Relaxed structures: amorphous W52Si26Zr22

A learned potential made each cell by melting and quenching, and DFT then relaxed it at 0 K.

A cell of the glass, with its volume free (26 Si, 52 W and 22 Zr atoms), relaxed in r2SCAN:
100
Lattice="11.908 0 0 0 11.908 0 0 0 11.908" pbc="T T T"
W 1.323 8.883 0.284
W 5.804 10.757 0.375
Si 7.789 6.194 0.745
W 11.605 3.565 0.831
W 3.321 6.633 0.772
Zr 8.693 11.638 0.755
Zr 10.587 6.683 1.091
Si 11.056 9.822 1.11
Zr 2.642 11.608 1.122
W 5.849 1.371 1.231
Si 9.279 2.518 1.188
Zr 8.373 8.712 1.438
W 4.34 4.022 1.641
W 2.008 2.475 1.722
W 7.126 3.918 1.75
W 5.714 6.626 1.971
Zr 11.332 0.768 2.133
Si 5.999 9.117 2.225
W 1.377 5.055 2.294
W 3.583 8.932 2.258
W 1.051 7.608 2.743
Si 3.906 1.44 2.957
W 10.181 4.109 2.978
W 8.208 1.588 3.091
W 10.529 9.251 3.339
W 1.157 10.101 3.338
W 8.218 6.234 3.356
W 3.381 6.344 3.403
Zr 5.968 11.467 3.398
Si 0.49 3.079 3.622
Si 5.904 2.455 3.798
Si 10.833 6.657 3.853
W 1.58 0.823 3.955
W 5.706 5.052 3.956
W 8.948 11.254 4.053
Si 3.396 10.769 4.211
W 3.183 3.605 4.281
W 8.032 3.9 4.58
Zr 5.765 8.086 4.597
Si 11.327 11.208 4.818
W 2.829 8.375 5.14
Zr 10.497 1.956 5.209
Zr 0.984 5.361 5.234
Zr 8.882 8.337 5.232
Zr 4.088 1.183 5.719
Si 7.16 10.474 5.655
Si 4.198 5.856 5.753
W 9.923 5.476 5.93
Zr 0.104 8.344 5.887
Zr 7.406 1.263 5.952
Si 1.4 2.175 6.148
W 5.681 3.675 6.142
W 4.734 10.273 6.353
Zr 1.542 11.256 6.509
Zr 7.214 6.136 6.681
W 9.427 10.994 6.839
Si 3.275 3.585 6.947
Si 8.442 3.499 6.964
Si 11.382 3.708 7.16
W 4.734 7.771 7.291
Si 2.333 6.757 7.35
W 7.112 8.957 7.62
Si 2.72 9.161 7.766
W 0.14 5.978 8.079
Zr 9.79 8.126 8.08
W 6.574 11.484 8.107
Si 3.88 11.774 8.099
W 4.746 5.283 8.277
Zr 11.529 1.145 8.399
Zr 5.378 2.252 8.519
W 9.495 5.137 8.502
Si 11.366 10.369 8.501
W 2.408 1.831 8.587
W 8.415 2.147 9.102
Si 7.114 4.54 9.107
W 0.631 8.247 9.118
W 2.655 4.336 9.383
Si 6.036 7.299 9.351
W 4.939 9.715 9.351
W 9.223 11.413 9.477
Zr 1.953 10.73 9.82
Zr 11.835 3.802 9.857
Zr 3.284 7.381 9.912
Si 10.711 6.526 10.193
W 8.266 7.096 10.396
W 7.533 9.66 10.37
W 4.417 0.253 10.522
Si 6.998 0.482 10.513
W 10.217 9.043 10.783
W 10.292 1.709 11.03
W 6.358 2.959 11.148
W 11.552 11.387 11.131
W 1.287 1.577 11.168
W 3.785 2.637 11.196
Zr 8.935 4.316 11.206
W 5.656 5.434 11.184
W 0.943 6.452 11.383
Si 3.647 9.56 11.594
W 5.728 8.121 11.745
Si 2.154 4.357 11.898

A cell of the glass, with its volume free (26 Si, 52 W and 22 Zr atoms), relaxed in r2SCAN:
100
Lattice="11.9164 0 0 0 11.9164 0 0 0 11.9164" pbc="T T T"
W 4.08 8.642 0.04
W 8.666 6.264 0.116
Si 9.631 8.77 0.217
W 0.639 9.585 0.242
Si 10.511 11.257 0.248
W 10.513 4.376 0.502
W 7.791 10.938 0.506
W 4.368 3.773 1.024
Zr 9.245 1.555 1.115
W 7.439 3.798 1.168
W 5.569 6.853 1.32
W 2.166 7.529 1.397
W 2.196 1.942 1.678
W 1.329 4.685 1.676
Zr 3.049 10.947 1.695
W 5.729 9.905 1.789
Si 11.657 2.572 1.877
W 0.337 0.086 2.032
Zr 5.612 1.168 1.979
W 7.841 8.423 2.075
Zr 10.549 7.147 2.46
Si 3.699 5.775 2.669
Si 7.786 5.962 2.663
Zr 10.17 10.166 2.668
Si 1.015 9.265 2.774
Zr 9.927 4.15 3.267
W 3.854 8.375 3.294
Si 7.865 2.192 3.425
W 6.08 4.047 3.362
Si 3.311 0.944 3.596
W 3.418 3.447 3.733
W 7.776 11.484 3.657
W 10.342 1.008 3.822
Zr 1.242 6.029 3.955
Si 6.424 9.215 4.016
W 0.912 2.564 4.15
W 5.885 6.542 4.333
W 4.583 10.903 4.396
Zr 1.164 11.212 4.635
W 5.825 1.396 4.825
W 11.513 8.619 4.755
Si 10.641 6.252 5.048
Zr 8.435 7.878 4.985
Si 2.228 8.553 5.281
Si 9.729 2.755 5.487
W 3.602 6.244 5.459
W 10.054 10.699 5.599
W 4.852 3.918 6.037
Si 11.649 4.104 6.1
W 5.136 8.779 6.058
W 7.162 10.686 6.112
Zr 3.065 1.246 6.152
W 11.694 1.355 6.233
W 2.193 3.95 6.203
Zr 7.583 4.163 6.151
W 8.63 0.867 6.704
Zr 0.929 6.547 6.898
Si 10.223 8.037 6.887
Si 4.959 11.32 6.961
W 5.762 6.422 7.129
W 2.932 10.168 7.171
Zr 0.254 9.74 7.309
W 5.837 1.653 7.375
W 9.757 5.576 7.388
Si 3.477 7.713 7.586
Si 1.349 0.157 7.971
W 9.031 10.08 8.045
Si 3.702 2.911 8.085
W 10.048 2.96 8.089
Si 10.794 0.053 8.163
Si 6.935 8.524 8.178
W 3.32 5.342 8.349
Zr 0.98 2.841 8.501
Si 7.764 2.286 8.641
W 5.958 4.081 8.685
W 6.65 11.257 8.945
W 7.704 5.922 9.029
W 11.497 7.563 8.956
Zr 3.69 0.508 9.176
W 4.634 9.588 9.185
Si 1.196 5.604 9.648
W 9.192 7.856 9.701
W 10.573 5.014 9.816
W 4.964 6.872 9.751
Zr 2.137 8.155 9.847
Zr 9.068 0.441 10.11
W 10.878 9.913 10.052
Si 4.186 3.859 10.402
Si 10.857 2.517 10.587
W 8.496 3.586 10.614
Zr 6.228 1.958 10.921
Si 2.828 10.562 10.905
Zr 0.78 0.445 10.988
Zr 6.873 8.56 11.068
Zr 1.51 3.487 11.297
W 6.217 5.193 11.295
W 5.369 11.232 11.401
W 3.136 5.839 11.594
Zr 11.792 6.878 11.639
Si 3.7 1.327 11.815

A cell of the glass, with its volume free (26 Si, 52 W and 22 Zr atoms), relaxed in r2SCAN:
100
Lattice="11.9063 0 0 0 11.9063 0 0 0 11.9063" pbc="T T T"
W 7.826 3.004 0.072
Zr 7.568 11.463 0.489
W 5.282 1.424 0.641
W 4.546 10.747 0.771
Zr 11.667 8.796 0.942
W 9.997 1.209 0.999
W 0.467 11.613 1.133
W 0.668 2.411 1.17
Si 3.234 2.706 1.188
Zr 5.328 4.544 1.204
W 4.123 8.149 1.167
Si 6.461 6.951 1.528
W 8.563 8.466 1.524
Zr 0.19 5.157 1.614
Si 2.904 6.091 1.609
Si 2.156 9.81 1.612
W 8.663 5.197 1.824
Si 6.281 9.474 2.248
Si 10.066 10.629 2.249
W 7.231 2.671 2.452
Si 10.357 6.994 2.503
Zr 2.773 0.571 2.722
W 9.953 2.995 2.812
Si 8.457 0.591 2.865
Si 4.845 2.435 3.027
W 5.851 0.027 3.051
Si 11.727 0.97 3.267
Zr 1.469 7.535 3.322
W 4.588 6.716 3.432
W 3.914 9.678 3.402
Zr 2.774 4.209 3.497
Si 0.426 3.226 3.691
W 7.961 10.311 3.897
Zr 7.647 7.212 3.965
Zr 0.612 10.385 3.998
W 10.199 8.722 4.28
W 5.747 4.388 4.444
W 8.422 4.474 4.439
Zr 11.122 5.581 4.601
W 9.979 11.838 4.837
Zr 7.519 1.664 5.099
Si 2.939 11.24 5.149
Si 5.326 8.318 5.176
W 4.538 1.558 5.343
W 10.611 2.535 5.447
W 5.47 10.803 5.473
W 2.876 8.625 5.718
W 2.145 6.069 5.833
Zr 1.742 1.586 5.877
Si 0.189 8.032 5.989
Si 3.726 3.892 6.068
Si 0.71 3.935 6.21
Si 7.247 5.811 6.176
Si 7.92 11.113 6.352
W 9.641 6.935 6.513
W 7.291 8.657 6.577
W 10.146 9.969 6.713
Si 11.28 0.562 6.917
W 9.184 4.188 6.944
Zr 4.726 6.35 6.998
Zr 1.148 10.33 7.307
Zr 6.186 3.465 7.405
W 6.114 0.518 7.548
W 3.674 11.483 7.52
W 11.887 5.848 7.554
W 8.773 1.336 7.694
W 4.487 9.072 7.747
Si 3.99 1.991 7.997
W 2.131 7.436 8.152
Si 8.858 8.167 8.437
Zr 11.262 2.901 8.518
Zr 2.42 4.267 8.478
W 7.334 5.938 8.635
Zr 1.83 0.965 9.147
W 10.985 11.423 9.064
W 6.437 8.226 9.211
Zr 11.41 8.374 9.245
Zr 7.864 10.668 9.172
W 9.894 5.817 9.331
W 8.442 3.573 9.46
W 6.572 1.557 9.893
W 4.731 11.528 10.059
W 0.522 5.606 10.247
W 9.236 1.175 10.341
Si 6.09 4.144 10.267
Zr 4.359 6.294 10.351
W 3.982 2.797 10.539
Si 4.099 8.998 10.46
Si 0.944 3.131 10.594
Zr 1.657 10.268 10.583
Si 11.672 1.096 10.923
W 8.975 8.565 10.87
W 7.699 5.892 11.352
W 10.347 3.781 11.492
W 1.967 7.481 11.546
W 10.273 10.748 11.461
Si 2.889 0.603 11.729
W 2.462 4.547 11.736
W 6.366 8.825 11.711
W 10.353 6.566 11.852

A cell of the glass, with its volume free (26 Si, 52 W and 22 Zr atoms), relaxed in r2SCAN:
100
Lattice="11.8982 0 0 0 11.8982 0 0 0 11.8982" pbc="T T T"
Zr 5.589 6.611 0.134
Si 11.356 7.788 0.272
Si 6.192 11.45 0.348
W 9.487 2.866 0.483
W 8.809 7.675 0.681
Zr 2.26 1.303 0.849
Si 8.303 5.194 0.846
Zr 1.1 10.002 0.9
Si 3.342 8.363 1.062
W 3.891 10.977 1.115
W 8.193 10.32 1.191
Si 11.656 1.935 1.264
W 10.42 11.758 1.38
W 5.253 1.734 1.476
W 5.777 9.04 1.517
Si 1.844 5.046 1.653
Si 5.65 4.393 1.838
Zr 11.082 5.38 1.828
W 7.86 1.089 1.92
W 10.522 9.05 2.43
W 3.468 3.407 2.5
W 1.24 7.54 2.534
W 6.86 6.413 2.721
Zr 3.928 6.418 2.951
W 0.977 3.053 3.13
Si 9.347 6.866 3.192
Zr 8.055 3.691 3.257
W 3.109 9.587 3.287
W 0.563 11.776 3.315
W 3.06 0.68 3.368
W 7.76 8.794 3.359
Zr 5.969 11.232 3.393
Zr 10.344 1.804 3.495
Si 9.056 11.047 3.542
W 5.562 1.989 4.134
Si 1.477 5.465 4.168
Si 10.586 4.493 4.295
Si 0.306 9.346 4.316
W 5.385 8.618 4.404
W 5.464 4.443 4.572
W 11.352 6.875 4.787
W 8.06 1.057 4.888
W 2.882 3.131 4.962
W 9.608 8.794 5.152
Zr 8.091 5.794 5.357
W 0.853 1.432 5.501
Zr 2.402 7.981 5.493
W 1.813 10.89 5.624
Si 3.708 0.818 5.726
Si 5.13 6.595 5.668
W 7.615 10.459 5.806
W 9.826 2.806 6.053
W 4.449 10.261 6.067
Zr 10.536 11.627 6.062
Si 7.24 3.245 6.185
W 0.323 4.085 6.168
W 6.179 0.615 6.637
W 4.76 2.871 6.784
Zr 3.046 5.236 6.853
Si 9.734 7.118 7.113
Zr 7.155 7.917 7.121
Zr 11.818 8.972 7.087
W 2.133 2.45 7.485
W 5.936 5.181 7.623
W 4.35 8.01 7.624
Si 9.217 9.602 7.626
W 9.021 4.445 7.796
Si 2.396 9.699 7.824
W 8.547 1.219 7.854
W 11.506 5.773 7.995
Si 6.044 10.155 7.992
Zr 3.84 0.202 8.356
W 0.908 11.738 8.35
W 1.732 7.372 8.607
Zr 11.208 2.325 8.765
W 6.536 2.642 8.928
Si 3.934 3.316 9.092
W 10.414 11.179 9.065
W 1.517 4.486 9.275
Si 6.425 0.101 9.365
Si 5.903 7.277 9.425
W 3.723 6.01 9.544
W 10.349 8.037 9.618
Si 8.837 3.146 9.931
Zr 8.077 5.935 9.998
W 0.624 9.477 9.974
W 2.058 1.878 10.079
Si 5.706 4.679 10.18
Zr 7.622 9.32 10.291
Zr 3.832 9.049 10.401
Zr 10.805 5.333 10.708
Si 2.432 11.342 10.741
Zr 8.576 0.544 10.892
W 4.64 1.227 10.916
W 11.825 0.349 11.035
Si 10.206 9.993 11.43
Zr 1.803 6.712 11.509
W 0.75 3.595 11.693
W 3.642 3.967 11.679
W 6.885 3.217 11.788

A cell of the glass, with its volume free (26 Si, 52 W and 22 Zr atoms), relaxed in r2SCAN:
100
Lattice="11.9006 0 0 0 11.9006 0 0 0 11.9006" pbc="T T T"
W 2.631 4.984 0.052
Si 6.594 5.299 0.065
Si 9.555 1.276 0.274
W 11.456 5.68 0.497
W 3.309 0.312 0.621
W 8.948 5.574 0.574
Si 1.221 7.385 0.597
Zr 7.284 2.765 0.842
Si 5.827 0.065 0.891
W 4.547 2.471 0.943
Si 0.716 3.543 0.904
Zr 10.046 10.64 0.871
Zr 1.56 9.971 1.005
Zr 0.305 0.977 1.088
W 3.644 7.484 1.149
W 6.299 7.622 1.363
W 10.04 3.365 1.597
W 4.738 5.042 1.677
W 8.912 7.774 2.013
W 7.224 10.235 2.093
W 2.503 2.708 2.617
Zr 1.652 5.576 2.749
W 11.476 8.302 2.68
Zr 4.384 9.951 2.663
Si 2.414 0.202 2.952
Si 11.583 10.918 3.033
Si 2.295 8.229 3.166
Zr 9.305 0.841 3.284
Zr 5.352 0.865 3.31
Si 11.886 3.059 3.259
Si 9.367 9.911 3.383
Si 8.288 3.54 3.486
Zr 10.284 5.485 3.451
W 7.156 5.919 3.467
W 5.74 3.653 3.615
W 4.476 6.695 3.713
Si 6.463 8.404 3.807
Si 3.405 4.34 4.384
Zr 1.64 10.299 4.822
Zr 0.259 0.945 4.92
W 3.266 1.658 5.072
Zr 0.554 7.303 5.119
Zr 9.017 7.769 5.058
Zr 7.155 10.744 5.155
Si 4.392 11.146 5.242
W 10.064 2.972 5.317
W 10.779 10.074 5.502
Zr 7.07 2.087 5.573
Si 5.62 5.187 5.647
Zr 3.832 8.611 5.559
Zr 0.96 4.018 5.739
W 8.097 4.835 6.14
Si 10.496 5.802 6.071
W 6.343 7.632 6.306
W 9.518 0.421 6.446
W 3.34 6.044 6.416
W 3.863 3.556 6.772
W 4.896 0.875 7.062
Si 1.319 8.835 7.246
W 2.007 1.166 7.397
W 8.635 9.865 7.392
W 2.944 10.632 7.355
W 10.778 8.104 7.491
W 11.337 1.908 7.591
W 5.506 10.151 7.619
W 8.868 2.587 7.917
W 1.006 6.372 7.922
W 8.405 6.974 7.937
W 11.769 10.937 7.852
W 7.315 0.379 8.146
W 10.643 4.608 8.101
W 6.165 3.051 8.198
W 5.699 5.676 8.215
W 3.459 7.939 8.533
W 1.296 3.393 8.559
Si 3.687 2.402 8.946
Si 5.988 8.072 8.903
W 3.096 5.086 9.248
W 9.906 0.292 9.531
Si 7.21 10.053 9.503
Si 0.527 1.031 9.726
Zr 8.042 4.631 9.734
W 0.535 8.372 9.733
W 9.64 9.364 9.731
W 10.346 6.457 9.891
Zr 2.514 11.052 9.988
Si 7.803 1.987 10.14
Si 0.682 5.249 10.17
Zr 5.267 0.74 10.257
Zr 10.781 3.123 10.521
W 5.075 3.793 10.604
W 7.614 7.251 10.618
W 4.794 6.6 10.713
Si 11.741 10.616 10.653
Si 2.82 8.405 10.856
W 2.315 2.346 11.038
Zr 5.197 9.612 11.338
W 7.755 11.644 11.289
W 10.699 8.133 11.882
Si 8.03 9.23 11.877

A cell of the glass, with its volume free (26 Si, 52 W and 22 Zr atoms), relaxed in r2SCAN:
100
Lattice="11.9278 0 0 0 11.9278 0 0 0 11.9278" pbc="T T T"
W 5.386 1.79 0.125
W 2.709 2.947 0.091
W 3.429 8.845 0.363
Si 0.58 4.236 0.646
Zr 2.882 5.852 0.571
W 5.345 11.187 1.081
W 9.923 4.523 1.215
Si 1.037 8.398 1.152
Si 7.793 9.497 1.164
W 7.821 0.129 1.341
W 10.298 7.974 1.305
Zr 0.369 11.044 1.251
Zr 5.833 7.621 1.405
Si 8.256 6.442 1.499
Si 4.511 3.48 1.825
W 6.966 4.132 1.755
W 10.028 1.626 1.98
W 1.116 1.79 2.043
W 0.378 6.169 2.198
W 3.613 1.276 2.384
W 9.785 10.49 2.387
W 6.393 1.69 2.675
Si 4.256 9.644 2.79
W 4.746 5.63 2.923
W 2.782 7.57 2.921
W 2.293 4.194 2.986
W 11.356 3.536 3.329
W 10.012 6.072 3.486
W 8.547 8.224 3.483
Si 2.021 11.559 3.585
Zr 0.135 8.933 3.736
Zr 6.845 10.367 3.666
W 11.542 0.393 3.867
W 7.333 5.684 3.887
W 8.428 3.232 3.966
W 8.979 0.536 4.208
W 5.389 7.694 4.348
Zr 4.992 3.443 4.57
W 1.859 2.165 4.738
W 0.63 5.449 4.718
Zr 4.376 0.098 4.833
Si 3.336 6.11 4.977
W 9.685 10.063 5.048
Si 6.799 1.254 5.063
W 3.215 9.289 5.148
W 11.285 2.356 5.678
W 9.771 4.762 5.859
W 1.524 7.588 6.089
Zr 10.606 7.589 6.053
Si 5.728 9.442 6.116
Zr 1.214 11.461 6.145
Si 7.169 4.442 6.181
Zr 7.591 7.422 6.22
Si 10.372 0.131 6.373
W 8.71 2.186 6.508
Zr 7.694 11.197 6.947
Si 3.252 1.341 7.001
Zr 2.91 4.295 6.951
Si 0.287 5.616 7.202
Zr 5.792 2.155 7.289
Zr 4.343 7.387 7.409
W 4.107 10.791 7.379
W 1.102 2.367 7.645
Si 10.785 3.658 7.913
Si 1.951 9.232 7.863
W 9.878 5.979 8.344
Zr 11.192 10.233 8.269
W 5.677 4.806 8.382
W 8.261 3.771 8.517
W 6.271 9.222 8.692
Si 7.852 1.228 8.83
Si 7.065 6.813 8.786
W 9.045 8.522 8.768
W 2.098 11.716 8.848
Zr 10.613 1.313 8.946
W 11.883 7.601 8.894
W 3.743 2.598 9.475
Zr 5.383 0.126 9.632
Si 3.565 5.166 9.58
W 3.711 9.498 9.643
Zr 0.969 4.515 9.672
Si 6.236 2.849 9.876
Si 1.4 1.856 10.068
Si 2.426 7.249 10.135
Zr 8.095 10.863 10.419
W 10.324 4.296 10.514
W 5.084 7.097 10.462
Si 0.141 11.651 10.537
W 1.271 9.451 10.634
Si 9.876 6.895 10.745
Zr 7.704 5.245 10.957
W 7.731 8.05 11.047
W 10.56 9.444 11.063
Si 5.677 9.564 11.174
Zr 8.374 2.212 11.444
W 5.164 4.472 11.493
W 0.19 6.627 11.465
Zr 2.815 0.09 11.602
W 11.557 2.038 11.768
Si 10.018 11.909 11.922
